Relaxed structures from a DFT study of CO2 adsorbed on a free monolayer of h-BN

They can include metastable forms and reference structures, such as a clean host or a free molecule. Learned potentials proposed many of the starting structures, and made any amorphous part.

A slab (B25CN25O2), relaxed in r2SCAN+rVV10 with the first atom held:
53
Lattice="12.5026 0 0 -6.2513 10.8276 0 0 0 17" pbc="T T F"
B 0 1.444 5.028
N 1.251 0.724 5.041
N 3.752 0.724 5.046
N 6.253 0.724 5.045
N 8.753 0.724 5.037
N 11.254 0.724 5.018
B 2.502 1.446 5.04
B 5.003 1.446 5.045
B 7.503 1.446 5.042
B 10.004 1.445 5.03
N 0.001 2.89 5.034
N 2.502 2.89 5.035
N 5.002 2.89 5.043
N 7.503 2.89 5.042
N 10.004 2.89 5.031
B -1.25 3.612 5.029
B 1.253 3.613 5.028
B 3.752 3.612 5.039
B 6.253 3.612 5.044
B 8.753 3.611 5.04
N -1.249 5.055 5.04
N 1.252 5.055 5.02
N 3.752 5.055 5.036
N 6.253 5.055 5.044
N 8.753 5.055 5.044
B -2.499 5.777 5.044
B 0.002 5.777 5.034
B 2.502 5.777 5.031
B 5.002 5.777 5.04
B 7.503 5.777 5.045
N -2.499 7.221 5.046
N 0.001 7.221 5.04
N 2.502 7.221 5.035
N 5.003 7.221 5.039
N 7.503 7.221 5.045
B -3.75 7.942 5.047
B -1.249 7.942 5.045
B 1.252 7.942 5.038
B 3.752 7.943 5.037
B 6.252 7.942 5.041
N -3.75 9.386 5.047
N -1.249 9.386 5.047
N 1.252 9.386 5.04
N 3.752 9.386 5.034
N 6.253 9.386 5.038
B -5 10.107 5.042
B -2.499 10.108 5.047
B 0.002 10.108 5.044
B 2.502 10.108 5.037
B 5.002 10.108 5.03
O -0.81 2.036 8.135
C -0.047 2.911 8.134
O 0.716 3.785 8.145

A slab (B25CN25O2), relaxed in r2SCAN+rVV10 with the first atom held:
53
Lattice="12.5026 0 0 -6.2513 10.8276 0 0 0 17" pbc="T T F"
B 0 1.444 5.028
N 1.251 0.722 5.037
N 3.751 0.722 5.046
N 6.252 0.722 5.047
N 8.752 0.722 5.041
N 11.253 0.722 5.033
B 2.501 1.443 5.041
B 5.002 1.444 5.045
B 7.502 1.444 5.044
B 10.003 1.444 5.036
N 0 2.887 5.014
N 2.501 2.888 5.039
N 5.001 2.888 5.041
N 7.502 2.888 5.042
N 10.003 2.888 5.035
B -1.25 3.609 5.028
B 1.249 3.608 5.022
B 3.752 3.611 5.033
B 6.252 3.61 5.04
B 8.753 3.609 5.039
N -1.25 5.053 5.032
N 1.251 5.053 5.034
N 3.752 5.053 5.019
N 6.252 5.053 5.036
N 8.752 5.053 5.04
B -2.5 5.775 5.04
B -0.001 5.775 5.034
B 2.503 5.776 5.027
B 5.002 5.775 5.03
B 7.502 5.775 5.04
N -2.5 7.219 5.046
N 0.001 7.218 5.045
N 2.501 7.218 5.03
N 5.002 7.219 5.033
N 7.502 7.219 5.042
B -3.751 7.94 5.045
B -1.25 7.941 5.047
B 1.251 7.94 5.04
B 3.752 7.94 5.035
B 6.252 7.94 5.039
N -3.75 9.384 5.046
N -1.25 9.384 5.049
N 1.251 9.384 5.044
N 3.751 9.384 5.039
N 6.252 9.384 5.039
B -5.001 10.106 5.041
B -2.5 10.106 5.048
B 0.001 10.106 5.047
B 2.501 10.106 5.042
B 5.002 10.106 5.038
O 0.431 4.141 8.139
C 1.427 4.737 8.131
O 2.424 5.331 8.134

A slab (B25CN25O2), relaxed in r2SCAN+rVV10 with the first atom held:
53
Lattice="12.5026 0 0 -6.2513 10.8276 0 0 0 17" pbc="T T F"
B 0 1.444 5.028
N 1.25 0.722 5.027
N 3.751 0.722 5.018
N 6.251 0.722 5.011
N 8.752 0.722 5.017
N 11.252 0.722 5.028
B 2.501 1.444 5.022
B 5.001 1.444 5.013
B 7.501 1.444 5.009
B 10.002 1.443 5.022
N 0 2.888 5.024
N 2.5 2.888 5.02
N 5.001 2.888 5.011
N 7.501 2.887 4.998
N 10.002 2.888 5.02
B -1.25 3.61 5.017
B 1.25 3.61 5.021
B 3.751 3.609 5.015
B 6.251 3.609 5.004
B 8.75 3.608 5.005
N -1.25 5.053 5.006
N 1.25 5.053 5.016
N 3.751 5.053 5.013
N 6.251 5.053 4.997
N 8.752 5.053 5.008
B -2.499 5.776 5.003
B 0 5.775 5.011
B 2.5 5.775 5.015
B 5.001 5.775 5.009
B 7.499 5.775 5.002
N -2.501 7.219 4.997
N 0 7.219 5.009
N 2.5 7.219 5.016
N 5.001 7.219 5.016
N 7.501 7.218 5.016
B -3.75 7.941 5.011
B -1.25 7.941 5.007
B 1.25 7.94 5.014
B 3.75 7.94 5.019
B 6.25 7.941 5.019
N -3.751 9.384 5.018
N -1.25 9.384 5.011
N 1.25 9.384 5.015
N 3.751 9.384 5.022
N 6.251 9.384 5.024
B -5.001 10.106 5.024
B -2.5 10.106 5.016
B 0 10.106 5.013
B 2.5 10.106 5.019
B 5.001 10.106 5.025
O 7.724 4.458 8.109
C 8.675 5.124 8.108
O -2.877 5.791 8.119
